Relaxed structures: I4/mmm In(001) on Im-3m Mo(110)

4 cells of In(001) on 6 of Mo(110), with [110] along [1-10]; the film is strained by +1.0% and −4.8% in the plane and +4.3% along its normal. The learned potential PET-MAD placed the film on the substrate, for up to three pairs of terminations. DFT then relaxed up to 6 Å on each side of the interface, with the rest of the substrate held and the rest of the film rigid, and the same atoms of each slab alone.

The interface (In20Mo36), relaxed in r2SCAN+rVV10:
56
Lattice="-3.6359 2.571 0 -5.4539 -7.713 0 0 0 38.4" pbc="T T F"
Mo -7.273 -6.425 7.616
Mo -4.546 -6.425 7.616
Mo -5.455 -3.854 7.616
Mo -2.728 -3.854 7.616
Mo -3.637 -1.283 7.616
Mo -0.91 -1.283 7.616
Mo -6.363 -5.142 9.736
Mo -3.636 -5.142 9.736
Mo -4.545 -2.571 9.736
Mo -1.818 -2.571 9.736
Mo -2.727 0 9.736
Mo 0 0 9.736
Mo -4.545 -6.428 11.962
Mo -5.454 -3.856 11.962
Mo -2.727 -3.856 11.962
Mo -3.636 -1.285 11.962
Mo -0.909 -1.286 11.962
Mo -1.818 1.286 11.962
Mo -6.361 -5.141 14.181
Mo -7.27 -2.572 14.181
Mo -4.542 -2.568 14.177
Mo -1.822 -2.573 14.181
Mo -2.726 0.007 14.18
Mo -0.003 0 14.177
Mo -7.276 -6.421 16.396
Mo -5.454 -3.869 16.396
Mo -8.17 -3.849 16.396
Mo -6.36 -1.289 16.396
Mo -3.633 -1.268 16.396
Mo -0.924 -1.291 16.396
Mo -5.461 -7.704 18.504
Mo -4.533 -2.57 18.504
Mo -6.359 -5.151 18.591
Mo -7.255 -2.571 18.594
Mo -1.833 -2.572 18.592
Mo -2.733 0.023 18.595
In -8.084 -4.102 20.933
In -5.2 -3.838 20.918
In -3.909 -1.27 20.933
In -0.987 -1.036 20.919
In -5.526 -1.971 23.462
In -2.784 1.875 23.468
In -5.065 -5.193 23.595
In -2.335 -1.331 23.595
In -6.883 -3.909 25.851
In -3.702 -3.266 25.851
In -4.156 -0.052 25.851
In -0.975 0.591 25.851
In -5.065 -5.202 28.261
In -5.519 -1.988 28.261
In -2.338 -1.345 28.261
In -2.792 1.868 28.261
In -6.882 -3.91 30.689
In -3.701 -3.268 30.689
In -4.155 -0.054 30.689
In -0.974 0.589 30.689

The strained slab of I4/mmm In(001) alone (In20), relaxed in r2SCAN+rVV10:
20
Lattice="-3.6359 2.571 0 -5.4539 -7.713 0 0 0 23.04" pbc="T T F"
In -6.888 -3.887 6.683
In -3.706 -3.245 6.683
In -4.161 -0.031 6.683
In -0.979 0.612 6.683
In -5.069 -5.176 9.111
In -5.524 -1.963 9.111
In -2.342 -1.32 9.111
In -2.797 1.894 9.111
In -6.887 -3.888 11.518
In -3.706 -3.245 11.518
In -4.16 -0.031 11.518
In -0.979 0.612 11.518
In -5.069 -5.181 13.928
In -5.523 -1.967 13.928
In -2.341 -1.324 13.928
In -2.796 1.889 13.928
In -6.886 -3.889 16.357
In -3.704 -3.247 16.357
In -4.159 -0.033 16.357
In -0.977 0.61 16.357
